Relaxed surfaces of Pt3Pd2Ga (P63/mcm)

Miller indices refer to the conventional cell with roughly a = 4.8 Å, c = 9.0 Å. A slab's termination, or an adsorbate's site, needn't be the most stable one. Unless it was free, the lattice is the bulk crystal's, which may come from another functional.

A (0001) slab (2 Ga, 4 Pd and 6 Pt atoms), relaxed in RPBE with the first 6 atoms held:
12
Lattice="4.8359 0 0 -2.4179 4.188 0 0 0 21.2327" pbc="T T F"
Pd 2.418 1.396 5.846
Pd 0 2.792 5.846
Ga 0 0 6.024
Pt 1.613 0 8.208
Pt -0.806 1.397 8.208
Pt 1.612 2.791 8.208
Pd 2.418 1.396 10.514
Pd 0 2.792 10.514
Ga 0 0 10.563
Pt 3.243 0 12.817
Pt 0.797 1.38 12.817
Pt -1.621 2.808 12.817

A (0001) slab with S added as an adsorbate (6 Ga, 12 Pd, 18 Pt and 1 S atoms), relaxed in RPBE with the first 18 atoms held:
37
Lattice="0 8.376 0 -7.2538 4.188 0 0 0 21.2327" pbc="T T F"
Pd -2.418 1.396 5.846
Pd -4.836 2.792 5.846
Pd 0 2.792 5.846
Pd -4.836 5.584 5.846
Pd 0 5.584 5.846
Pd -2.418 6.98 5.846
Ga 0 0 6.024
Ga -2.418 4.188 6.024
Ga -4.836 8.376 6.024
Pt -0.806 1.397 8.208
Pt -3.224 2.791 8.208
Pt -5.641 4.188 8.208
Pt -0.805 4.188 8.208
Pt -3.224 5.585 8.208
Pt -5.642 6.979 8.208
Pt -0.806 6.979 8.208
Pt -3.223 8.376 8.208
Pt -5.642 9.773 8.208
Pd -0.051 2.771 10.542
Ga -2.426 4.174 10.543
Pd -4.829 5.53 10.542
Pd 0.001 5.569 10.502
Pd -2.431 6.973 10.502
Ga -4.857 8.339 10.526
Ga -0.014 8.352 10.559
Pd -2.461 9.758 10.565
Pd -4.826 11.124 10.565
Pt -6.48 5.528 12.808
Pt -1.638 5.538 12.768
Pt -4.061 6.977 12.795
Pt -6.434 8.348 12.795
Pt -1.597 8.301 12.829
Pt -6.52 11.144 12.829
Pt -1.543 2.758 12.92
Pt -4.094 4.23 12.92
Pt -4.1 9.651 13.017
S -3.223 2.794 14.467

A (0001) slab with S added as an adsorbate (6 Ga, 12 Pd, 18 Pt and 1 S atoms), relaxed in RPBE with the first 18 atoms held:
37
Lattice="0 8.376 0 -7.2538 4.188 0 0 0 21.2327" pbc="T T F"
Pd -2.418 1.396 5.846
Pd -4.836 2.792 5.846
Pd 0 2.792 5.846
Pd -4.836 5.584 5.846
Pd 0 5.584 5.846
Pd -2.418 6.98 5.846
Ga 0 0 6.024
Ga -2.418 4.188 6.024
Ga -4.836 8.376 6.024
Pt -0.806 1.397 8.208
Pt -3.224 2.791 8.208
Pt -5.641 4.188 8.208
Pt -0.805 4.188 8.208
Pt -3.224 5.585 8.208
Pt -5.642 6.979 8.208
Pt -0.806 6.979 8.208
Pt -3.223 8.376 8.208
Pt -5.642 9.773 8.208
Ga -7.241 4.21 10.548
Ga -2.443 4.188 10.548
Pd -4.836 5.584 10.489
Pd 0 5.584 10.486
Ga -4.823 8.354 10.548
Pd -2.418 1.396 10.555
Pd -0.056 2.823 10.553
Pd -2.363 7.014 10.553
Pd -4.834 11.104 10.553
Pt -4.02 4.219 12.79
Pt -1.617 5.53 12.795
Pt -6.426 5.56 12.79
Pt -4.062 6.973 12.79
Pt -6.399 8.399 12.795
Pt -6.492 11.199 12.795
Pt -1.524 2.839 12.987
Pt -1.615 8.277 12.987
Pt -4.114 9.825 12.987
S -2.418 1.396 14.506

A (0001) slab with S added as an adsorbate (6 Ga, 12 Pd, 18 Pt and 1 S atoms), relaxed in RPBE with the first 18 atoms held:
37
Lattice="0 8.376 0 -7.2538 4.188 0 0 0 21.2327" pbc="T T F"
Pd -2.418 1.396 5.846
Pd -4.836 2.792 5.846
Pd 0 2.792 5.846
Pd -4.836 5.584 5.846
Pd 0 5.584 5.846
Pd -2.418 6.98 5.846
Ga 0 0 6.024
Ga -2.418 4.188 6.024
Ga -4.836 8.376 6.024
Pt -0.806 1.397 8.208
Pt -3.224 2.791 8.208
Pt -5.641 4.188 8.208
Pt -0.805 4.188 8.208
Pt -3.224 5.585 8.208
Pt -5.642 6.979 8.208
Pt -0.806 6.979 8.208
Pt -3.223 8.376 8.208
Pt -5.642 9.773 8.208
Pd -2.411 1.412 10.534
Pd -4.825 2.806 10.534
Pd -0.018 2.794 10.534
Ga -2.418 4.188 10.511
Pd -4.825 5.57 10.534
Pd -0.018 5.582 10.534
Pd -2.411 6.964 10.534
Ga 0 0 10.551
Ga -4.836 8.376 10.562
Pt -6.459 5.565 12.82
Pt -4.056 7.025 12.821
Pt -6.396 8.376 12.821
Pt -1.59 8.376 12.82
Pt -4.056 9.727 12.821
Pt -6.459 11.187 12.82
Pt -1.584 2.744 12.919
Pt -4.086 4.188 12.919
Pt -1.584 5.632 12.919
S -2.418 4.188 14.494
